Relaxed structures from a DFT study of one Ti atom on free-standing graphene with a divacancy whose 4 rim atoms are replaced by N

They can include metastable forms and reference structures, such as a clean host or a free molecule. Learned potentials proposed many of the starting structures, and made any amorphous part.

A slab (C66N4Ti, net moment 3 μB), relaxed in r2SCAN+rVV10:
71
Lattice="14.7285 0 0 -7.3642 12.7552 0 0 0 14" pbc="T T F"
N 1.875 0.419 6.631
C 4.284 0.368 6.645
N -0.577 1.835 6.631
C 1.867 1.803 6.649
C 0.626 2.519 6.649
C 12.942 2.478 6.645
C -1.826 3.896 6.645
C -4.327 12.449 6.645
C 9.226 0.343 6.713
C 6.751 0.353 6.679
C 11.729 1.727 6.71
C 4.305 1.788 6.667
C 6.765 1.767 6.684
C 9.237 1.758 6.702
C 10.48 2.449 6.694
C 3.083 2.511 6.69
C 5.533 2.482 6.684
C 8 2.47 6.694
C 0.631 3.927 6.689
C 3.078 3.917 6.713
C 5.532 3.898 6.707
C 7.993 3.886 6.7
C 10.455 3.873 6.677
C -0.606 4.623 6.667
C 1.851 4.625 6.713
C 4.307 4.609 6.717
C 6.76 4.598 6.714
C 9.221 4.589 6.694
C 11.669 4.599 6.665
C -3.072 6.024 6.68
C -0.62 6.034 6.684
C 1.836 6.036 6.717
C 4.295 6.019 6.733
C 6.75 6.009 6.736
C 9.21 6.012 6.709
C -1.854 6.744 6.684
C 0.607 6.742 6.706
C 3.063 6.73 6.733
C 5.52 6.714 6.748
C 7.977 6.72 6.74
C 10.424 6.737 6.7
C 3.052 8.139 6.747
C -4.318 8.163 6.714
C -1.864 8.165 6.694
C 0.599 8.155 6.713
C -3.099 8.88 6.702
C -0.634 8.866 6.7
C 1.827 8.852 6.736
C -3.122 10.302 6.694
C -0.639 10.281 6.693
C 1.828 10.269 6.74
C -4.371 11.022 6.71
C -1.875 10.992 6.677
C 0.599 10.983 6.709
C -1.854 12.406 6.665
C 0.62 12.397 6.699
C 11.715 0.292 6.793
C 5.504 8.124 6.779
C 7.962 8.13 6.776
C 4.282 8.83 6.778
C 6.726 8.827 6.808
C 9.173 8.869 6.758
C 4.279 10.239 6.808
C -5.607 10.293 6.793
C 3.058 10.962 6.776
C 3.092 12.38 6.758
C 6.726 10.227 6.871
C 5.491 10.94 6.871
N 7.907 10.936 6.92
N 5.515 12.317 6.92
Ti 0.073 0.128 7.369
